Relaxed surfaces of Ti3VC4 (Cmmm)

Miller indices refer to the conventional cell with roughly a = 6.1 Å, b = 8.6 Å, c = 3.0 Å. A slab's termination, or an adsorbate's site, needn't be the most stable one. Unless it was free, the lattice is the bulk crystal's, which may come from another functional.

A (010) slab (12 C, 9 Ti and 3 V atoms), relaxed in r2SCAN with the first 8 atoms held:
24
Lattice="3.025 0 0 0 6.0568 0 0 0 25.4119" pbc="T T F"
V 0 0 11.623
C 1.512 1.476 11.623
Ti 0 3.028 11.623
C 1.512 4.581 11.623
C 0 0 13.732
Ti 1.512 1.514 13.76
C 0 3.028 13.789
Ti 1.512 4.543 13.76
C 1.512 1.567 7.314
C 1.512 4.49 7.314
Ti 0 0 7.411
V 0 3.028 7.519
C 0 3.028 9.433
C 0 0 9.476
Ti 1.512 1.492 9.525
Ti 1.512 4.564 9.525
Ti 0 0 15.865
C 1.512 1.554 15.907
V 0 3.028 15.858
C 1.512 4.503 15.907
Ti 1.512 1.516 17.958
C 0 3.028 18.025
Ti 1.512 4.541 17.958
C 0 0 18.064

A (201) slab (20 C, 15 Ti and 5 V atoms), relaxed in r2SCAN:
40
Lattice="6.0484 0 0 0.01 6.0484 0 0 0 23.3153" pbc="T T F"
C 3.054 3.049 7.377
C 6.022 3.05 7.351
C 3.059 6.017 7.351
C 6.028 6.018 7.352
Ti 1.515 1.513 7.461
Ti 4.535 1.511 7.45
Ti 1.519 4.532 7.45
V 4.538 4.53 7.563
C 1.534 1.531 9.522
C 4.518 1.531 9.506
C 1.538 4.515 9.506
C 4.527 4.52 9.478
Ti 0.012 0.011 9.56
Ti 3.018 0.008 9.552
Ti 0.012 3.018 9.552
V 3.011 3.006 9.571
C 3.013 3.008 11.625
C 0.019 0.019 11.69
C 3.009 0.018 11.658
V 1.516 1.514 11.658
Ti 4.541 1.514 11.658
C 0.023 3.009 11.658
Ti 1.521 4.538 11.658
Ti 4.546 4.538 11.658
V 0.022 0.022 13.744
Ti 3.02 0.01 13.763
C 1.499 1.496 13.794
C 4.563 1.497 13.809
Ti 0.015 3.02 13.763
Ti 3.021 3.016 13.755
C 1.504 4.561 13.809
C 4.564 4.556 13.838
V 4.553 4.546 15.752
Ti 1.517 1.515 15.854
Ti 4.546 1.516 15.865
Ti 1.524 4.544 15.865
C 6.037 6.027 15.938
C 3.063 3.058 15.963
C 6.032 3.059 15.964
C 3.069 6.027 15.964
